Relaxed structures: F-43m CuCl(110) on P3221 SiO2(10-10)

4 cells of CuCl(110) on 3 of SiO2(10-10), with [001] along [0001]; the film is strained by +1.0% and −3.0% in the plane and +1.0% along its normal. The learned potential PET-MAD placed the film on the substrate, for up to three pairs of terminations. DFT then relaxed up to 6 Å on each side of the interface, with the rest of the substrate held and the rest of the film rigid, and the same atoms of each slab alone.

The interface (48 Cl, 48 Cu, 90 O and 45 Si atoms), relaxed in r2SCAN+rVV10:
231
Lattice="0 5.3827 0 -14.622 0 0 0 0 57.6" pbc="T T F"
O -10.149 4.505 6.784
O -5.275 4.505 6.784
O -0.401 4.505 6.784
Si -9.779 3.753 8.035
Si -4.905 3.753 8.035
Si -0.031 3.753 8.035
O -10.487 2.419 8.577
O -5.613 2.419 8.577
O -0.739 2.419 8.577
O -13.547 4.196 9.131
O -8.673 4.196 9.131
O -3.799 4.196 9.131
O -12.494 1.178 9.721
O -7.62 1.178 9.721
O -2.746 1.178 9.721
Si -11.027 1.794 9.966
Si -6.153 1.794 9.966
Si -1.279 1.794 9.966
Si -13.462 5.38 10.242
Si -8.588 5.38 10.242
Si -3.714 5.38 10.242
O -10.067 0.599 10.473
O -5.193 0.599 10.473
O -0.319 0.599 10.473
O -11.06 2.972 11.069
O -6.186 2.972 11.069
O -1.312 2.972 11.069
O -12.926 4.76 11.626
O -8.052 4.76 11.626
O -3.178 4.76 11.626
Si -12.003 3.579 12.229
Si -7.129 3.579 12.229
Si -2.255 3.579 12.229
O -12.946 2.396 12.793
O -8.072 2.396 12.793
O -3.198 2.396 12.793
O -11.078 4.193 13.394
O -6.204 4.193 13.394
O -1.33 4.193 13.394
O -10.093 1.19 13.962
O -5.219 1.19 13.962
O -0.345 1.19 13.962
Si -13.49 1.794 14.188
Si -8.616 1.794 14.188
Si -3.742 1.794 14.188
Si -11.053 0 14.488
Si -6.179 0 14.488
Si -1.305 0 14.488
O -12.53 0.604 14.714
O -7.656 0.604 14.714
O -2.782 0.604 14.714
O -13.515 2.984 15.282
O -8.641 2.984 15.282
O -3.767 2.984 15.282
O -10.51 4.779 15.88
O -5.636 4.779 15.88
O -0.762 4.779 15.88
Si -14.449 3.588 16.449
Si -9.575 3.588 16.449
Si -4.701 3.588 16.449
O -10.51 2.398 17.017
O -5.636 2.398 17.017
O -0.762 2.398 17.017
O -13.515 4.193 17.615
O -8.641 4.193 17.615
O -3.767 4.193 17.615
O -12.53 1.19 18.183
O -7.656 1.19 18.183
O -2.782 1.19 18.183
Si -11.053 1.794 18.409
Si -6.179 1.794 18.409
Si -1.305 1.794 18.409
Si -13.49 0 18.709
Si -8.616 0 18.709
Si -3.742 0 18.709
O -10.093 0.604 18.935
O -5.219 0.604 18.935
O -0.345 0.604 18.935
O -11.078 2.984 19.503
O -6.204 2.984 19.503
O -1.33 2.984 19.503
O -12.947 4.779 20.101
O -8.073 4.779 20.101
O -3.199 4.779 20.101
Si -12.012 3.588 20.67
Si -7.138 3.588 20.67
Si -2.264 3.588 20.67
O -12.947 2.398 21.238
O -8.073 2.398 21.238
O -3.199 2.398 21.238
O -11.078 4.193 21.836
O -6.204 4.193 21.836
O -1.33 4.193 21.836
O -10.093 1.19 22.404
O -5.219 1.19 22.404
O -0.345 1.19 22.404
Si -13.49 1.794 22.63
Si -8.616 1.794 22.63
Si -3.742 1.794 22.63
Si -11.047 0.004 22.924
Si -6.174 0.005 22.927
Si -1.298 5.38 22.934
O -12.525 0.602 23.146
O -7.658 0.598 23.152
O -2.778 0.602 23.152
O -8.647 2.969 23.734
O -3.767 2.965 23.747
O -13.59 2.921 23.783
O -10.45 4.823 24.305
O -5.575 4.822 24.305
O -0.739 4.788 24.325
Si -14.511 3.558 24.949
Si -9.555 3.615 24.893
Si -4.741 3.568 24.885
O -5.802 2.446 25.335
O -10.569 2.534 25.503
O -0.923 2.514 25.616
O -8.54 4.184 26.033
O -13.486 4.132 26.079
O -3.813 4.084 26.128
O -12.67 1.277 26.368
O -7.86 1.34 26.578
O -2.915 1.141 26.694
Si -11.178 1.782 26.789
Si -6.317 1.868 26.761
Si -13.549 0.077 26.982
Si -8.74 0.074 26.992
O -10.293 0.432 27.023
O -5.493 0.489 27.016
Si -1.429 1.772 26.975
Si -3.981 5.381 27.066
O -0.454 0.481 27.184
O -6.141 2.929 27.91
O -11.177 2.638 28.133
O -1.421 2.705 28.271
Cl -12.706 5.108 28.831
Cl -8.275 4.952 28.975
Cl -3.707 5.047 29.117
Cu -9.745 3.313 29.254
Cu -12.302 2.427 29.647
Cu -0.071 3.381 29.569
Cu -6.218 2.655 29.675
Cu -2.108 2.063 29.967
Cl -0.77 0.108 30.375
Cu -4.108 3.412 30.682
Cl -9.735 1.963 31.129
Cl -13.383 2.671 31.471
Cu -1.606 3.972 31.697
Cl -6.282 2.608 31.764
Cl -2.821 2.188 32.076
Cu -8.632 3.328 32.421
Cu -13.087 1.273 33.244
Cu -10.25 1.465 33.301
Cu -6.196 0.986 33.438
Cl -4.455 4.939 33.387
Cl -11.588 4.981 33.402
Cl -8.147 5.148 33.521
Cl -0.441 5.089 33.575
Cu -2.5 0.279 34.154
Cl -13.507 2.313 35.342
Cl -9.852 2.313 35.342
Cl -6.196 2.313 35.342
Cl -2.541 2.313 35.342
Cu -11.679 3.725 35.342
Cu -8.024 3.725 35.342
Cu -4.368 3.725 35.342
Cu -0.713 3.725 35.342
Cu -13.507 1.034 37.245
Cu -9.852 1.034 37.245
Cu -6.196 1.034 37.245
Cu -2.541 1.034 37.245
Cl -11.68 5.005 37.245
Cl -8.024 5.005 37.245
Cl -4.369 5.005 37.245
Cl -0.713 5.005 37.245
Cl -13.507 2.313 39.149
Cl -9.852 2.313 39.149
Cl -6.196 2.313 39.149
Cl -2.541 2.313 39.149
Cu -11.679 3.725 39.149
Cu -8.024 3.725 39.149
Cu -4.368 3.725 39.149
Cu -0.713 3.725 39.149
Cu -13.507 1.034 41.052
Cu -9.852 1.034 41.052
Cu -6.196 1.034 41.052
Cu -2.541 1.034 41.052
Cl -11.68 5.005 41.052
Cl -8.024 5.005 41.052
Cl -4.369 5.005 41.052
Cl -0.713 5.005 41.052
Cl -13.507 2.313 42.955
Cl -9.852 2.313 42.955
Cl -6.196 2.313 42.955
Cl -2.541 2.313 42.955
Cu -11.679 3.725 42.955
Cu -8.024 3.725 42.955
Cu -4.368 3.725 42.955
Cu -0.713 3.725 42.955
Cu -13.507 1.034 44.859
Cu -9.852 1.034 44.859
Cu -6.196 1.034 44.859
Cu -2.541 1.034 44.859
Cl -11.68 5.005 44.858
Cl -8.024 5.005 44.858
Cl -4.369 5.005 44.858
Cl -0.713 5.005 44.858
Cl -13.509 2.53 46.564
Cl -9.854 2.53 46.564
Cl -6.198 2.53 46.564
Cl -2.543 2.53 46.564
Cu -11.682 3.841 47.12
Cu -8.027 3.841 47.12
Cu -4.371 3.841 47.12
Cu -0.716 3.841 47.12
Cl -11.678 0.137 48.593
Cl -8.023 0.137 48.593
Cl -4.367 0.137 48.593
Cl -0.712 0.137 48.593
Cu -13.501 1.854 48.71
Cu -9.845 1.854 48.71
Cu -6.19 1.854 48.71
Cu -2.534 1.854 48.71
Cu -11.672 3.516 49.665
Cu -8.017 3.516 49.665
Cu -4.361 3.516 49.665
Cu -0.706 3.516 49.665
Cl -13.502 2.685 50.765
Cl -9.846 2.685 50.765
Cl -6.191 2.685 50.765
Cl -2.535 2.685 50.765

The strained slab of F-43m CuCl(110) alone (48 Cl and 48 Cu atoms), relaxed in r2SCAN+rVV10:
96
Lattice="0 5.3827 0 -14.622 0 0 0 0 34.56" pbc="T T F"
Cl -11.672 0.044 6.61
Cl -8.015 0.047 6.61
Cl -4.363 0.038 6.61
Cl -0.705 0.049 6.61
Cu -13.499 0.876 7.723
Cu -9.845 0.877 7.718
Cu -6.187 0.877 7.724
Cu -2.539 0.874 7.718
Cu -11.672 4.636 8.677
Cu -8.024 4.636 8.676
Cu -4.364 4.635 8.68
Cu -0.716 4.631 8.674
Cl -13.498 2.881 8.77
Cl -9.843 2.88 8.772
Cl -6.188 2.88 8.772
Cl -2.533 2.877 8.771
Cu -13.474 1.213 10.272
Cu -9.822 1.203 10.267
Cu -6.166 1.211 10.273
Cu -2.504 1.2 10.265
Cl -11.655 5.244 10.826
Cl -7.998 5.243 10.825
Cl -4.342 5.246 10.827
Cl -0.683 5.242 10.823
Cl -13.482 2.327 12.519
Cl -9.827 2.327 12.519
Cl -6.171 2.327 12.519
Cl -2.516 2.327 12.519
Cu -11.655 3.739 12.519
Cu -7.999 3.739 12.519
Cu -4.344 3.739 12.519
Cu -0.688 3.739 12.519
Cu -13.482 1.048 14.422
Cu -9.827 1.048 14.422
Cu -6.171 1.048 14.422
Cu -2.516 1.048 14.422
Cl -11.655 5.019 14.422
Cl -7.999 5.019 14.422
Cl -4.344 5.019 14.422
Cl -0.688 5.019 14.422
Cl -13.482 2.327 16.325
Cl -9.827 2.327 16.325
Cl -6.171 2.327 16.325
Cl -2.516 2.327 16.325
Cu -11.655 3.739 16.326
Cu -7.999 3.739 16.326
Cu -4.344 3.739 16.326
Cu -0.688 3.739 16.326
Cu -13.482 1.048 18.229
Cu -9.827 1.048 18.229
Cu -6.171 1.048 18.229
Cu -2.516 1.048 18.229
Cl -11.655 5.019 18.229
Cl -7.999 5.019 18.229
Cl -4.344 5.019 18.229
Cl -0.688 5.019 18.229
Cl -13.482 2.327 20.132
Cl -9.827 2.327 20.132
Cl -6.171 2.327 20.132
Cl -2.516 2.327 20.132
Cu -11.655 3.739 20.132
Cu -7.999 3.739 20.132
Cu -4.344 3.739 20.132
Cu -0.688 3.739 20.132
Cu -13.482 1.048 22.035
Cu -9.827 1.048 22.035
Cu -6.171 1.048 22.035
Cu -2.516 1.048 22.035
Cl -11.655 5.019 22.035
Cl -7.999 5.019 22.035
Cl -4.344 5.019 22.035
Cl -0.688 5.019 22.035
Cl -13.484 2.544 23.741
Cl -9.829 2.544 23.741
Cl -6.173 2.544 23.741
Cl -2.518 2.544 23.741
Cu -11.658 3.855 24.296
Cu -8.002 3.855 24.296
Cu -4.346 3.855 24.296
Cu -0.691 3.855 24.296
Cl -11.653 0.151 25.77
Cl -7.998 0.151 25.77
Cl -4.342 0.151 25.77
Cl -0.687 0.151 25.77
Cu -13.476 1.868 25.886
Cu -9.82 1.868 25.886
Cu -6.165 1.868 25.886
Cu -2.509 1.868 25.886
Cu -11.647 3.53 26.842
Cu -7.992 3.53 26.842
Cu -4.336 3.53 26.842
Cu -0.681 3.53 26.842
Cl -13.477 2.699 27.942
Cl -9.822 2.699 27.942
Cl -6.166 2.699 27.942
Cl -2.511 2.699 27.942

The interface (48 Cl, 48 Cu, 90 O and 45 Si atoms), relaxed in r2SCAN+rVV10:
231
Lattice="0 5.3827 0 -14.622 0 0 0 0 57.6" pbc="T T F"
O -13.638 3.945 7.265
O -8.764 3.945 7.265
O -3.89 3.945 7.265
O -11.87 0.761 7.503
O -6.996 0.761 7.503
O -2.122 0.761 7.503
Si -13.154 5.165 8.054
Si -8.28 5.165 8.054
Si -3.406 5.165 8.054
Si -10.784 1.584 8.272
Si -5.91 1.584 8.272
Si -1.036 1.584 8.272
O -14.216 1.032 8.36
O -9.342 1.032 8.36
O -4.468 1.032 8.36
O -11.064 2.802 9.216
O -6.19 2.802 9.216
O -1.316 2.802 9.216
O -12.652 4.863 9.618
O -7.778 4.863 9.618
O -2.904 4.863 9.618
Si -11.986 3.586 10.313
Si -7.112 3.586 10.313
Si -2.238 3.586 10.313
O -12.996 2.469 10.888
O -8.122 2.469 10.888
O -3.248 2.469 10.888
O -11.05 4.16 11.5
O -6.176 4.16 11.5
O -1.302 4.16 11.5
O -10.09 1.18 12.023
O -5.216 1.18 12.023
O -0.342 1.18 12.023
Si -13.493 1.802 12.268
Si -8.619 1.802 12.268
Si -3.745 1.802 12.268
Si -11.053 0 12.569
Si -6.179 0 12.569
Si -1.305 0 12.569
O -12.53 0.604 12.795
O -7.656 0.604 12.795
O -2.782 0.604 12.795
O -13.515 2.984 13.363
O -8.641 2.984 13.363
O -3.767 2.984 13.363
O -10.51 4.779 13.961
O -5.636 4.779 13.961
O -0.762 4.779 13.961
Si -14.449 3.588 14.529
Si -9.575 3.588 14.529
Si -4.701 3.588 14.529
O -10.51 2.398 15.097
O -5.636 2.398 15.097
O -0.762 2.398 15.097
O -13.515 4.193 15.695
O -8.641 4.193 15.695
O -3.767 4.193 15.695
O -12.53 1.19 16.264
O -7.656 1.19 16.264
O -2.782 1.19 16.264
Si -11.053 1.794 16.49
Si -6.179 1.794 16.49
Si -1.305 1.794 16.49
Si -13.49 0 16.79
Si -8.616 0 16.79
Si -3.742 0 16.79
O -10.093 0.604 17.016
O -5.219 0.604 17.016
O -0.345 0.604 17.016
O -11.078 2.984 17.584
O -6.204 2.984 17.584
O -1.33 2.984 17.584
O -12.947 4.779 18.182
O -8.073 4.779 18.182
O -3.199 4.779 18.182
Si -12.012 3.588 18.75
Si -7.138 3.588 18.75
Si -2.264 3.588 18.75
O -12.947 2.398 19.319
O -8.073 2.398 19.319
O -3.199 2.398 19.319
O -11.078 4.193 19.916
O -6.204 4.193 19.916
O -1.33 4.193 19.916
O -10.093 1.19 20.485
O -5.219 1.19 20.485
O -0.345 1.19 20.485
Si -13.49 1.794 20.711
Si -8.616 1.794 20.711
Si -3.742 1.794 20.711
Si -11.053 0 21.011
Si -6.179 0 21.011
Si -1.305 0 21.011
O -12.53 0.604 21.237
O -7.656 0.604 21.237
O -2.782 0.604 21.237
O -13.515 2.984 21.805
O -8.641 2.984 21.805
O -3.767 2.984 21.805
O -10.507 4.766 22.4
O -5.632 4.789 22.407
O -0.754 4.802 22.405
Si -14.431 3.618 22.96
Si -9.509 3.647 23.016
Si -4.687 3.603 22.959
O -5.598 2.39 23.511
O -0.755 2.454 23.55
O -10.383 2.547 23.827
O -13.445 4.218 24.075
O -3.728 4.193 24.11
O -8.508 4.379 24.055
O -2.747 1.192 24.668
O -12.388 1.131 24.766
O -7.585 1.349 24.834
Si -1.281 1.811 24.924
Si -6.062 1.851 24.951
Si -10.966 1.807 25.146
Si -13.438 5.372 25.203
Si -3.686 5.378 25.199
Si -8.48 0.072 25.265
O -0.301 0.608 25.37
O -5.159 0.608 25.453
O -9.956 0.625 25.6
O -5.902 3.086 25.993
O -1.35 2.962 26.06
O -11.19 2.846 26.383
O -13.072 4.642 26.593
O -7.836 4.746 26.563
O -3.148 4.785 26.597
Si -12.524 3.256 27.235
Si -2.39 3.478 27.192
Si -6.928 3.561 27.158
O -13.506 2.082 27.489
O -3.27 2.376 27.842
O -7.594 2.413 27.957
Cu -14.593 0.72 28.106
Cu -4.496 1.115 28.358
Cl -5.578 4.579 28.641
Cl -1.212 4.409 28.728
Cu -6.892 1.051 29.082
Cl -12.101 4.037 29.193
Cl -8.778 4.914 29.37
Cu -10.708 0.243 30.163
Cl -14.209 1.374 30.677
Cu -5.103 1.835 30.875
Cl -2.941 1.749 30.996
Cu -9.145 3.767 31.221
Cl -7.228 2.026 31.278
Cl -10.746 2.055 31.427
Cu -13.001 2.768 31.93
Cu -0.909 2.764 31.865
Cu -10.428 0.263 32.803
Cu -6.379 0.594 32.811
Cu -3.737 0.707 32.813
Cu -14.326 0.748 32.862
Cl -4.994 4.238 32.97
Cl -12.461 4.546 33.138
Cl -1.44 4.503 33.091
Cl -8.519 4.568 33.249
Cl -14.178 1.648 34.923
Cl -10.523 1.648 34.923
Cl -6.867 1.648 34.923
Cl -3.212 1.648 34.923
Cu -12.35 3.06 34.924
Cu -8.695 3.06 34.924
Cu -5.039 3.06 34.924
Cu -1.384 3.06 34.924
Cu -14.178 0.369 36.827
Cu -10.523 0.369 36.827
Cu -6.867 0.369 36.827
Cu -3.212 0.369 36.827
Cl -12.351 4.34 36.827
Cl -8.695 4.34 36.827
Cl -5.04 4.34 36.827
Cl -1.384 4.34 36.827
Cl -14.178 1.648 38.73
Cl -10.523 1.648 38.73
Cl -6.867 1.648 38.73
Cl -3.212 1.648 38.73
Cu -12.35 3.06 38.73
Cu -8.695 3.06 38.73
Cu -5.039 3.06 38.73
Cu -1.384 3.06 38.73
Cu -14.178 0.369 40.634
Cu -10.523 0.369 40.634
Cu -6.867 0.369 40.634
Cu -3.212 0.369 40.634
Cl -12.351 4.34 40.633
Cl -8.695 4.34 40.633
Cl -5.04 4.34 40.633
Cl -1.384 4.34 40.633
Cl -14.178 1.648 42.537
Cl -10.523 1.648 42.537
Cl -6.867 1.648 42.537
Cl -3.212 1.648 42.537
Cu -12.35 3.06 42.537
Cu -8.695 3.06 42.537
Cu -5.039 3.06 42.537
Cu -1.384 3.06 42.537
Cu -14.178 0.369 44.44
Cu -10.523 0.369 44.44
Cu -6.867 0.369 44.44
Cu -3.212 0.369 44.44
Cl -12.351 4.34 44.44
Cl -8.695 4.34 44.44
Cl -5.04 4.34 44.44
Cl -1.384 4.34 44.44
Cl -14.18 1.865 46.146
Cl -10.525 1.865 46.146
Cl -6.869 1.865 46.146
Cl -3.214 1.865 46.146
Cu -12.353 3.176 46.701
Cu -8.698 3.176 46.701
Cu -5.042 3.176 46.701
Cu -1.387 3.176 46.701
Cl -12.349 4.855 48.175
Cl -8.694 4.855 48.175
Cl -5.038 4.855 48.175
Cl -1.383 4.855 48.175
Cu -14.171 1.189 48.291
Cu -10.516 1.189 48.291
Cu -6.861 1.189 48.291
Cu -3.205 1.189 48.291
Cu -12.343 2.851 49.247
Cu -8.687 2.851 49.247
Cu -5.032 2.851 49.247
Cu -1.376 2.851 49.247
Cl -14.173 2.02 50.347
Cl -10.517 2.02 50.347
Cl -6.862 2.02 50.347
Cl -3.206 2.02 50.347
